Relaxed structures: Cmcm Hf3AlN(010) on P63/mmc BaAgSb(10-10)

3 cells of Hf3AlN(010) on 2 of BaAgSb(10-10), with [001] along [0001]; the film is strained by +4.2% and −2.0% in the plane and −0.4% along its normal. The learned potential PET-MAD placed the film on the substrate, for up to three pairs of terminations. DFT then relaxed up to 6 Å on each side of the interface, with the rest of the substrate held and the rest of the film rigid, and the same atoms of each slab alone.

The interface (24 Ag, 18 Al, 24 Ba, 54 Hf, 18 N and 24 Sb atoms), relaxed in r2SCAN+rVV10:
162
Lattice="0 9.2083 0 -9.6881 0 0 0 0 56" pbc="T T F"
Ag -7.264 6.901 6.683
Ag -2.42 6.901 6.683
Sb -9.686 6.899 7.745
Sb -4.842 6.899 7.745
Ba -7.265 4.609 9.233
Ba -2.421 4.609 9.233
Ba -7.262 9.203 9.231
Ba -2.418 9.203 9.231
Sb -9.685 2.301 10.484
Sb -4.841 2.301 10.484
Ag -4.843 6.907 10.546
Ag 0.001 6.907 10.546
Sb -7.266 6.906 11.946
Sb -2.422 6.906 11.946
Ag -7.261 2.301 11.967
Ag -2.417 2.301 11.967
Ba -4.844 0 13.351
Ba 0 0 13.351
Ba -4.844 4.604 13.351
Ba 0 4.604 13.351
Sb -7.266 2.302 14.749
Sb -2.422 2.302 14.749
Ag -7.266 6.906 14.749
Ag -2.422 6.906 14.749
Ag -4.844 2.302 16.147
Ag 0 2.302 16.147
Sb -4.844 6.906 16.147
Sb 0 6.906 16.147
Ba -7.266 0 17.546
Ba -2.422 0 17.546
Ba -7.266 4.604 17.546
Ba -2.422 4.604 17.546
Sb -4.844 2.302 18.944
Sb 0 2.302 18.944
Ag -4.844 6.906 18.944
Ag 0 6.906 18.944
Ag -7.266 2.302 20.342
Ag -2.422 2.302 20.342
Sb -7.266 6.906 20.342
Sb -2.422 6.906 20.342
Ba -4.844 0 21.741
Ba 0 0 21.741
Ba -4.844 4.604 21.741
Ba 0 4.604 21.741
Sb -7.266 2.302 23.139
Sb -2.422 2.302 23.139
Ag -7.266 6.906 23.139
Ag -2.422 6.906 23.139
Ag -4.844 2.302 24.538
Ag 0 2.302 24.538
Sb -4.844 6.906 24.538
Sb 0 6.906 24.538
Ba -7.266 0 25.936
Ba -2.422 0 25.936
Ba -7.266 4.604 25.936
Ba -2.422 4.604 25.936
Ag -9.652 6.883 27.317
Ag -4.88 6.884 27.317
Sb -9.647 2.348 27.378
Sb -4.885 2.348 27.378
Ag -2.422 2.554 28.649
Sb -2.422 6.726 28.648
Sb -7.266 6.948 28.803
Ag -7.266 2.092 28.857
Ba -4.452 0.019 29.94
Ba -0.396 0.018 29.937
Ba -9.614 4.705 30.142
Ba -4.911 4.708 30.139
Sb -7.271 0.748 31.409
Al -7.269 7.031 31.964
Sb -2.425 2.504 32.202
Ag -8.884 2.663 32.547
Ag -5.666 2.669 32.543
Al -3.879 7.131 32.502
Al -0.978 7.131 32.499
Hf -2.428 5.124 33.754
Hf -8.871 5.363 33.777
Hf -5.672 5.363 33.777
Hf -8.901 8.984 33.773
Hf -5.643 8.985 33.773
Hf -2.428 9.148 33.764
Hf -4.049 2.552 34.823
Hf -0.807 2.552 34.826
Hf -7.272 2.554 34.874
N -7.272 0.222 35.173
N -4.056 0.254 35.182
N -0.799 0.254 35.182
N -4.059 4.845 35.182
N -0.796 4.845 35.182
N -7.272 4.883 35.185
Hf -4.014 7.148 35.675
Hf -0.841 7.148 35.675
Hf -7.272 7.162 35.727
Hf -8.886 0.592 36.662
Hf -5.657 0.592 36.662
Hf -2.428 0.601 36.662
Hf -8.886 4.51 36.666
Hf -5.657 4.51 36.666
Hf -2.428 4.503 36.667
Al -7.272 2.549 38.038
Al -4.049 2.552 38.044
Al -0.807 2.552 38.044
Al -8.906 7.159 38.031
Al -5.637 7.159 38.031
Al -2.428 7.158 38.028
Hf -7.272 5.179 39.368
Hf -4.042 5.179 39.368
Hf -0.813 5.179 39.368
Hf -7.271 9.137 39.369
Hf -4.042 9.137 39.369
Hf -0.813 9.137 39.369
Hf -8.887 2.555 40.412
Hf -5.657 2.555 40.412
Hf -2.428 2.555 40.412
N -8.886 0.252 40.83
N -5.656 0.252 40.83
N -2.427 0.252 40.83
N -8.886 4.858 40.83
N -5.657 4.858 40.83
N -2.427 4.858 40.83
Hf -8.887 7.159 41.249
Hf -5.657 7.159 41.249
Hf -2.428 7.159 41.249
Hf -7.271 0.575 42.292
Hf -4.042 0.575 42.292
Hf -0.813 0.575 42.292
Hf -7.271 4.533 42.292
Hf -4.042 4.533 42.292
Hf -0.813 4.533 42.292
Al -7.27 7.159 43.64
Al -4.041 7.159 43.64
Al -0.811 7.159 43.64
Al -8.886 2.555 43.66
Al -5.656 2.555 43.66
Al -2.427 2.555 43.66
Hf -8.887 5.17 45.019
Hf -5.658 5.17 45.019
Hf -2.429 5.17 45.019
Hf -8.887 9.146 45.024
Hf -5.658 9.146 45.024
Hf -2.428 9.146 45.024
Hf -7.271 2.557 46.053
Hf -4.041 2.557 46.053
Hf -0.812 2.557 46.053
N -7.272 0.284 46.47
N -4.043 0.284 46.47
N -0.814 0.284 46.47
N -7.272 4.825 46.465
N -4.043 4.825 46.465
N -0.814 4.825 46.465
Hf -7.274 7.159 46.886
Hf -4.044 7.159 46.886
Hf -0.815 7.159 46.886
Hf -8.888 0.572 47.944
Hf -5.659 0.572 47.944
Hf -2.43 0.572 47.944
Hf -8.887 4.539 47.941
Hf -5.658 4.539 47.941
Hf -2.428 4.539 47.941
Al -7.269 2.557 49.307
Al -4.04 2.557 49.307
Al -0.81 2.557 49.307

The strained slab of Cmcm Hf3AlN(010) alone (18 Al, 54 Hf and 18 N atoms), relaxed in r2SCAN+rVV10:
90
Lattice="0 9.2083 0 -9.6881 0 0 0 0 30.24" pbc="T T F"
Al -7.271 7.157 6.703
Al -4.041 7.157 6.704
Al -0.812 7.157 6.704
Hf -8.885 5.21 8.057
Hf -5.656 5.211 8.057
Hf -2.426 5.21 8.057
Hf -8.885 9.104 8.058
Hf -5.656 9.104 8.058
Hf -2.426 9.105 8.058
Hf -7.271 2.553 9.145
Hf -4.041 2.553 9.145
Hf -0.812 2.553 9.145
N -7.271 0.263 9.476
N -4.041 0.263 9.476
N -0.812 0.263 9.476
N -7.271 4.843 9.476
N -4.041 4.843 9.476
N -0.812 4.843 9.476
Hf -7.271 7.157 9.929
Hf -4.041 7.157 9.929
Hf -0.812 7.157 9.929
Hf -8.885 0.603 10.97
Hf -5.656 0.603 10.97
Hf -2.427 0.603 10.97
Hf -8.885 4.503 10.97
Hf -5.656 4.503 10.97
Hf -2.426 4.503 10.97
Al -7.271 2.553 12.328
Al -4.042 2.553 12.328
Al -0.812 2.553 12.328
Al -8.886 7.157 12.297
Al -5.656 7.157 12.297
Al -2.427 7.157 12.297
Hf -7.271 5.178 13.657
Hf -4.041 5.178 13.657
Hf -0.812 5.178 13.657
Hf -7.271 9.136 13.658
Hf -4.041 9.136 13.658
Hf -0.812 9.136 13.658
Hf -8.886 2.554 14.701
Hf -5.657 2.554 14.701
Hf -2.427 2.554 14.701
N -8.885 0.251 15.119
N -5.655 0.251 15.119
N -2.426 0.251 15.119
N -8.885 4.857 15.118
N -5.656 4.857 15.118
N -2.426 4.857 15.118
Hf -8.886 7.158 15.537
Hf -5.656 7.158 15.537
Hf -2.427 7.158 15.537
Hf -7.27 0.574 16.58
Hf -4.041 0.574 16.58
Hf -0.812 0.574 16.58
Hf -7.271 4.532 16.58
Hf -4.041 4.532 16.58
Hf -0.812 4.532 16.58
Al -8.885 2.554 17.949
Al -5.655 2.554 17.949
Al -2.426 2.554 17.949
Al -7.269 7.158 17.928
Al -4.04 7.158 17.928
Al -0.81 7.158 17.928
Hf -8.886 5.169 19.307
Hf -5.657 5.169 19.307
Hf -2.428 5.169 19.307
Hf -8.886 9.146 19.313
Hf -5.657 9.146 19.313
Hf -2.427 9.146 19.313
Hf -7.269 2.556 20.341
Hf -4.04 2.556 20.341
Hf -0.811 2.556 20.341
N -7.271 0.283 20.759
N -4.042 0.283 20.759
N -0.813 0.283 20.759
N -7.271 4.825 20.753
N -4.042 4.825 20.753
N -0.812 4.825 20.753
Hf -7.273 7.158 21.175
Hf -4.043 7.158 21.175
Hf -0.814 7.158 21.175
Hf -8.887 0.571 22.233
Hf -5.658 0.571 22.233
Hf -2.429 0.571 22.233
Hf -8.886 4.538 22.229
Hf -5.657 4.538 22.229
Hf -2.427 4.538 22.229
Al -7.268 2.556 23.595
Al -4.039 2.556 23.595
Al -0.809 2.556 23.595

The interface (24 Ag, 18 Al, 24 Ba, 54 Hf, 18 N and 24 Sb atoms), relaxed in r2SCAN+rVV10:
162
Lattice="0 9.2083 0 -9.6881 0 0 0 0 56" pbc="T T F"
Ag -7.264 6.901 6.716
Ag -2.42 6.901 6.716
Sb -9.686 6.899 7.778
Sb -4.842 6.899 7.778
Ba -7.265 4.609 9.267
Ba -2.421 4.609 9.267
Ba -7.262 9.203 9.264
Ba -2.418 9.203 9.264
Sb -9.685 2.301 10.517
Sb -4.841 2.301 10.517
Ag -4.843 6.907 10.58
Ag 0.001 6.907 10.58
Ag -7.261 2.301 12.001
Ag -2.417 2.301 12.001
Sb -7.266 6.906 11.98
Sb -2.422 6.906 11.98
Ba -4.844 0 13.384
Ba 0 0 13.384
Ba -4.844 4.604 13.384
Ba 0 4.604 13.384
Sb -7.266 2.302 14.783
Sb -2.422 2.302 14.783
Ag -7.266 6.906 14.783
Ag -2.422 6.906 14.783
Ag -4.844 2.302 16.181
Ag 0 2.302 16.181
Sb -4.844 6.906 16.181
Sb 0 6.906 16.181
Ba -7.266 0 17.579
Ba -2.422 0 17.579
Ba -7.266 4.604 17.579
Ba -2.422 4.604 17.579
Sb -4.844 2.302 18.978
Sb 0 2.302 18.978
Ag -4.844 6.906 18.978
Ag 0 6.906 18.978
Ag -7.266 2.302 20.376
Ag -2.422 2.302 20.376
Sb -7.266 6.906 20.376
Sb -2.422 6.906 20.376
Ba -4.844 0 21.774
Ba 0 0 21.774
Ba -4.844 4.604 21.774
Ba 0 4.604 21.774
Sb -7.266 2.302 23.173
Sb -2.422 2.302 23.173
Ag -7.266 6.906 23.173
Ag -2.422 6.906 23.173
Ag -4.844 2.302 24.571
Ag 0 2.302 24.571
Sb -4.844 6.906 24.571
Sb 0 6.906 24.571
Ba -7.266 0 25.969
Ba -2.422 0 25.969
Ba -7.266 4.604 25.969
Ba -2.422 4.604 25.969
Ag -9.67 6.982 27.327
Ag -4.859 6.973 27.329
Sb -4.814 2.281 27.427
Sb -0.029 2.268 27.418
Ag -7.267 2.15 28.71
Sb -2.423 6.92 28.713
Sb -7.26 6.984 28.762
Ag -2.418 2.38 28.924
Ba -9.676 4.749 29.933
Ba -4.817 4.751 29.982
Ba -4.726 9.097 30.21
Ba -0.139 9.075 30.208
Sb -7.308 1.833 31.469
Sb -2.384 2.891 32.06
Ag -8.807 3.893 32.678
Ag -5.909 3.93 32.665
Hf -2.487 6.543 33.841
Hf -2.487 0.745 33.891
Hf -8.95 0.957 33.854
Hf -5.712 0.95 33.857
Hf -8.946 6.552 33.882
Hf -5.704 6.559 33.877
Hf -4.069 3.727 34.77
Hf -0.898 3.725 34.802
Hf -7.33 3.75 35.004
N -7.33 1.394 35.206
N -4.082 1.384 35.215
N -0.889 1.377 35.22
N -7.325 6.104 35.233
N -4.093 6.085 35.21
N -0.873 6.084 35.208
Hf -4.099 8.33 35.841
Hf -0.87 8.329 35.838
Hf -7.329 8.352 35.815
Hf -8.961 1.777 36.712
Hf -5.695 1.783 36.708
Hf -2.486 1.805 36.707
Hf -8.953 5.713 36.717
Hf -5.701 5.71 36.715
Hf -2.485 5.675 36.692
Al -7.328 3.744 38.085
Al -4.093 3.745 38.086
Al -0.876 3.745 38.085
Al -8.94 8.349 38.124
Al -5.716 8.348 38.124
Al -2.484 8.35 38.123
Hf -7.328 1.119 39.425
Hf -4.099 1.119 39.425
Hf -0.869 1.119 39.425
Hf -7.328 6.369 39.425
Hf -4.099 6.369 39.425
Hf -0.87 6.369 39.425
Hf -8.943 3.745 40.469
Hf -5.714 3.745 40.469
Hf -2.485 3.745 40.469
N -8.942 1.442 40.886
N -5.713 1.442 40.886
N -2.483 1.442 40.886
N -8.943 6.048 40.886
N -5.713 6.048 40.886
N -2.484 6.048 40.886
Hf -8.943 8.349 41.305
Hf -5.714 8.349 41.305
Hf -2.484 8.349 41.305
Hf -7.328 1.765 42.348
Hf -4.098 1.765 42.348
Hf -0.869 1.765 42.348
Hf -7.328 5.724 42.348
Hf -4.099 5.724 42.348
Hf -0.869 5.724 42.348
Al -8.942 3.745 43.716
Al -5.713 3.745 43.716
Al -2.483 3.745 43.716
Al -7.327 8.349 43.696
Al -4.097 8.349 43.696
Al -0.868 8.349 43.696
Hf -8.944 1.137 45.062
Hf -5.715 1.137 45.062
Hf -2.486 1.137 45.062
Hf -8.944 6.353 45.063
Hf -5.714 6.353 45.063
Hf -2.485 6.353 45.063
Hf -7.328 3.744 46.107
Hf -4.099 3.744 46.107
Hf -0.87 3.744 46.107
N -7.33 1.45 46.536
N -4.101 1.45 46.536
N -0.871 1.45 46.536
N -7.329 6.036 46.539
N -4.1 6.036 46.539
N -0.87 6.036 46.539
Hf -7.331 8.35 46.896
Hf -4.102 8.35 46.896
Hf -0.873 8.35 46.896
Hf -8.945 1.78 47.998
Hf -5.715 1.78 47.998
Hf -2.486 1.78 47.998
Hf -8.944 5.707 47.999
Hf -5.715 5.707 47.999
Hf -2.485 5.707 47.999
Al -8.951 8.351 49.209
Al -5.722 8.351 49.209
Al -2.492 8.351 49.209
Al -7.327 3.741 49.334
Al -4.098 3.741 49.334
Al -0.868 3.741 49.334

The strained slab of Cmcm Hf3AlN(010) alone (18 Al, 54 Hf and 18 N atoms), relaxed in r2SCAN+rVV10:
90
Lattice="0 9.2083 0 -9.6881 0 0 0 0 28.8" pbc="T T F"
Hf -8.946 0.936 6.722
Hf -5.717 0.936 6.722
Hf -2.487 0.936 6.722
Hf -8.946 6.584 6.722
Hf -5.717 6.584 6.722
Hf -2.487 6.584 6.722
Hf -7.331 3.761 7.561
Hf -4.102 3.761 7.561
Hf -0.873 3.761 7.561
N -7.331 1.424 8.037
N -4.102 1.424 8.037
N -0.873 1.424 8.037
N -7.331 6.097 8.037
N -4.102 6.097 8.037
N -0.873 6.097 8.037
Hf -7.331 8.364 8.613
Hf -4.102 8.364 8.613
Hf -0.873 8.364 8.613
Hf -8.946 1.833 9.516
Hf -5.717 1.833 9.516
Hf -2.487 1.833 9.516
Hf -8.946 5.689 9.516
Hf -5.717 5.689 9.516
Hf -2.487 5.689 9.516
Al -7.331 3.761 10.895
Al -4.102 3.761 10.895
Al -0.873 3.761 10.895
Al -8.946 8.366 10.925
Al -5.717 8.366 10.925
Al -2.487 8.366 10.925
Hf -7.331 1.136 12.227
Hf -4.102 1.136 12.227
Hf -0.873 1.136 12.227
Hf -7.331 6.386 12.227
Hf -4.102 6.386 12.227
Hf -0.873 6.386 12.227
Hf -8.947 3.762 13.271
Hf -5.717 3.762 13.271
Hf -2.488 3.762 13.271
N -8.945 1.459 13.688
N -5.716 1.459 13.688
N -2.487 1.459 13.688
N -8.946 6.065 13.688
N -5.716 6.065 13.688
N -2.487 6.065 13.688
Hf -8.946 8.366 14.107
Hf -5.717 8.366 14.107
Hf -2.488 8.366 14.107
Hf -7.331 5.74 15.15
Hf -4.102 5.74 15.15
Hf -0.873 5.74 15.15
Hf -7.331 1.782 15.15
Hf -4.102 1.782 15.15
Hf -0.872 1.782 15.15
Al -8.945 3.762 16.518
Al -5.716 3.762 16.518
Al -2.486 3.762 16.518
Al -7.33 8.366 16.498
Al -4.101 8.366 16.498
Al -0.871 8.366 16.498
Hf -8.947 1.154 17.864
Hf -5.718 1.154 17.864
Hf -2.489 1.154 17.864
Hf -8.947 6.369 17.864
Hf -5.717 6.369 17.864
Hf -2.488 6.369 17.864
Hf -7.331 3.761 18.909
Hf -4.102 3.761 18.909
Hf -0.873 3.761 18.909
N -7.333 1.467 19.338
N -4.104 1.467 19.338
N -0.875 1.467 19.338
N -7.332 6.053 19.341
N -4.103 6.053 19.341
N -0.874 6.053 19.341
Hf -7.334 8.367 19.698
Hf -4.105 8.367 19.698
Hf -0.876 8.367 19.698
Hf -8.948 1.797 20.8
Hf -5.718 1.797 20.8
Hf -2.489 1.797 20.8
Hf -8.947 5.724 20.801
Hf -5.718 5.724 20.801
Hf -2.488 5.724 20.801
Al -8.954 8.367 22.011
Al -5.725 8.367 22.011
Al -2.495 8.367 22.011
Al -7.33 3.758 22.136
Al -4.101 3.758 22.136
Al -0.872 3.758 22.136

The interface (24 Ag, 18 Al, 24 Ba, 54 Hf, 18 N and 24 Sb atoms), relaxed in r2SCAN+rVV10:
162
Lattice="0 9.2083 0 -9.6881 0 0 0 0 56" pbc="T T F"
Ag -7.264 6.901 6.824
Ag -2.42 6.901 6.824
Sb -9.686 6.899 7.887
Sb -4.842 6.899 7.887
Ba -7.265 4.609 9.375
Ba -2.421 4.609 9.375
Ba -7.262 9.203 9.373
Ba -2.418 9.203 9.373
Sb -9.685 2.301 10.626
Sb -4.841 2.301 10.626
Ag -4.843 6.907 10.688
Ag 0.001 6.907 10.688
Ag -7.261 2.301 12.109
Ag -2.417 2.301 12.109
Sb -7.266 6.906 12.088
Sb -2.422 6.906 12.088
Ba -4.844 0 13.492
Ba 0 0 13.492
Ba -4.844 4.604 13.492
Ba 0 4.604 13.492
Sb -7.266 2.302 14.891
Sb -2.422 2.302 14.891
Ag -7.266 6.906 14.891
Ag -2.422 6.906 14.891
Ag -4.844 2.302 16.289
Ag 0 2.302 16.289
Sb -4.844 6.906 16.289
Sb 0 6.906 16.289
Ba -7.266 0 17.688
Ba -2.422 0 17.688
Ba -7.266 4.604 17.688
Ba -2.422 4.604 17.688
Sb -4.844 2.302 19.086
Sb 0 2.302 19.086
Ag -4.844 6.906 19.086
Ag 0 6.906 19.086
Ag -7.266 2.302 20.484
Ag -2.422 2.302 20.484
Sb -7.266 6.906 20.484
Sb -2.422 6.906 20.484
Ba -4.844 0 21.883
Ba 0 0 21.883
Ba -4.844 4.604 21.883
Ba 0 4.604 21.883
Sb -7.266 2.302 23.281
Sb -2.422 2.302 23.281
Ag -7.266 6.906 23.281
Ag -2.422 6.906 23.281
Ag -4.844 2.302 24.679
Ag 0 2.302 24.679
Sb -4.844 6.906 24.679
Sb 0 6.906 24.679
Ba -7.266 0 26.078
Ba -2.422 0 26.078
Ba -7.266 4.604 26.078
Ba -2.422 4.604 26.078
Sb -4.775 2.335 27.472
Sb -0.068 2.335 27.472
Ag -9.681 6.819 27.493
Ag -4.85 6.818 27.493
Ag -7.266 2.414 28.526
Ag -2.421 2.617 28.939
Sb -2.421 6.848 28.933
Sb -7.266 6.891 28.947
Ba -4.806 9.181 30.077
Ba -0.037 9.182 30.078
Ba -4.834 4.875 30.706
Ba -0.006 4.876 30.709
Sb -7.262 2.466 31.202
Sb -2.421 2.21 31.667
Ag -9.002 1.335 32.995
Ag -5.516 1.337 32.993
Al -8.956 7.754 33.644
Al -5.562 7.755 33.645
Al -7.259 3.3 33.749
Al -2.415 7.694 33.708
Al -3.792 3.104 33.886
Al -1.042 3.101 33.885
Hf -7.259 0.421 35.099
Hf -4.015 5.779 35.067
Hf -0.816 5.778 35.066
Hf -7.259 5.908 35.052
Hf -3.969 0.433 35.156
Hf -0.861 0.432 35.157
Hf -8.89 3.113 36.066
Hf -5.629 3.113 36.067
Hf -2.416 3.122 36.26
N -8.879 0.815 36.537
N -5.639 0.815 36.537
N -8.862 5.422 36.483
N -5.657 5.422 36.483
N -2.415 5.42 36.529
N -2.415 0.798 36.623
Hf -8.886 7.721 36.991
Hf -5.633 7.721 36.99
Hf -2.415 7.686 37.009
Hf -7.259 1.165 37.996
Hf -4.044 1.152 38.037
Hf -0.786 1.153 38.037
Hf -7.259 5.056 37.96
Hf -4.048 5.082 37.993
Hf -0.782 5.082 37.993
Al -8.874 3.119 39.375
Al -5.644 3.119 39.375
Al -2.415 3.119 39.375
Al -7.258 7.723 39.354
Al -4.029 7.723 39.354
Al -0.8 7.723 39.354
Hf -8.874 0.492 40.722
Hf -5.645 0.492 40.722
Hf -2.416 0.492 40.722
Hf -8.875 5.743 40.721
Hf -5.645 5.743 40.721
Hf -2.416 5.743 40.721
Hf -7.261 3.119 41.765
Hf -4.031 3.119 41.765
Hf -0.802 3.119 41.765
N -7.259 0.816 42.183
N -4.03 0.816 42.183
N -0.8 0.816 42.183
N -7.26 5.422 42.183
N -4.03 5.422 42.183
N -0.801 5.422 42.183
Hf -7.26 7.723 42.602
Hf -4.031 7.723 42.602
Hf -0.802 7.723 42.602
Hf -8.874 1.139 43.645
Hf -5.645 1.139 43.645
Hf -2.416 1.139 43.645
Hf -8.874 5.097 43.645
Hf -5.645 5.097 43.645
Hf -2.416 5.097 43.645
Al -7.255 3.117 44.929
Al -4.026 3.117 44.929
Al -0.797 3.117 44.929
Al -8.871 7.725 44.982
Al -5.642 7.725 44.982
Al -2.413 7.725 44.982
Hf -7.259 0.46 46.381
Hf -4.029 0.46 46.381
Hf -0.8 0.46 46.381
Hf -7.259 5.776 46.373
Hf -4.029 5.776 46.373
Hf -0.8 5.776 46.373
Hf -8.871 3.12 47.26
Hf -5.641 3.12 47.26
Hf -2.412 3.12 47.26
N -8.874 0.894 47.832
N -5.645 0.894 47.832
N -2.416 0.894 47.832
N -8.874 5.344 47.825
N -5.644 5.344 47.825
N -2.415 5.344 47.825
Hf -8.875 7.721 48.317
Hf -5.646 7.721 48.317
Hf -2.416 7.721 48.317
Hf -7.259 1.353 49.207
Hf -4.03 1.353 49.207
Hf -0.801 1.353 49.207
Hf -7.259 4.891 49.204
Hf -4.029 4.891 49.204
Hf -0.8 4.891 49.204

The strained slab of Cmcm Hf3AlN(010) alone (18 Al, 54 Hf and 18 N atoms), relaxed in r2SCAN+rVV10:
90
Lattice="0 9.2083 0 -9.6881 0 0 0 0 28.8" pbc="T T F"
Al -8.87 7.771 6.684
Al -5.641 7.771 6.684
Al -2.411 7.771 6.684
Al -7.257 3.167 6.86
Al -4.024 3.167 6.86
Al -0.798 3.167 6.86
Hf -7.255 0.493 8.02
Hf -4.026 0.493 8.02
Hf -0.796 0.493 8.02
Hf -7.255 5.84 8.019
Hf -4.026 5.84 8.019
Hf -0.796 5.84 8.019
Hf -8.871 3.166 9.104
Hf -5.641 3.166 9.102
Hf -2.411 3.166 9.104
N -8.87 0.87 9.461
N -5.641 0.87 9.461
N -2.411 0.87 9.462
N -8.87 5.463 9.461
N -5.641 5.463 9.461
N -2.411 5.463 9.461
Hf -8.87 7.771 9.919
Hf -5.641 7.771 9.919
Hf -2.411 7.771 9.919
Hf -7.255 1.2 10.941
Hf -4.026 1.2 10.941
Hf -0.796 1.2 10.941
Hf -7.255 5.133 10.941
Hf -4.026 5.133 10.941
Hf -0.796 5.134 10.941
Al -8.87 3.167 12.303
Al -5.64 3.167 12.303
Al -2.411 3.167 12.303
Al -7.254 7.771 12.283
Al -4.025 7.771 12.283
Al -0.796 7.771 12.283
Hf -8.871 5.791 13.65
Hf -5.641 5.791 13.65
Hf -2.412 5.791 13.65
Hf -8.87 0.541 13.651
Hf -5.641 0.541 13.651
Hf -2.412 0.541 13.651
Hf -7.256 3.167 14.694
Hf -4.027 3.167 14.694
Hf -0.798 3.167 14.694
N -7.255 0.864 15.112
N -4.026 0.864 15.112
N -0.796 0.864 15.112
N -7.256 5.47 15.111
N -4.026 5.47 15.111
N -0.797 5.47 15.111
Hf -7.256 7.771 15.53
Hf -4.027 7.771 15.53
Hf -0.797 7.771 15.53
Hf -8.87 1.187 16.573
Hf -5.641 1.187 16.573
Hf -2.411 1.187 16.573
Hf -8.87 5.146 16.573
Hf -5.641 5.146 16.573
Hf -2.412 5.146 16.573
Al -7.251 3.166 17.858
Al -4.022 3.166 17.858
Al -0.793 3.166 17.858
Al -8.867 7.773 17.91
Al -5.638 7.773 17.91
Al -2.408 7.773 17.91
Hf -7.255 0.508 19.31
Hf -4.025 0.508 19.31
Hf -0.796 0.508 19.31
Hf -7.255 5.824 19.302
Hf -4.025 5.824 19.302
Hf -0.796 5.824 19.302
Hf -8.867 3.168 20.188
Hf -5.637 3.168 20.188
Hf -2.408 3.168 20.188
N -8.87 0.943 20.76
N -5.641 0.943 20.76
N -2.411 0.943 20.76
N -8.87 5.393 20.753
N -5.64 5.393 20.753
N -2.411 5.393 20.753
Hf -8.871 7.769 21.246
Hf -5.641 7.769 21.246
Hf -2.412 7.769 21.246
Hf -7.255 1.401 22.135
Hf -4.026 1.401 22.135
Hf -0.796 1.401 22.135
Hf -7.255 4.939 22.132
Hf -4.025 4.939 22.132
Hf -0.796 4.939 22.132
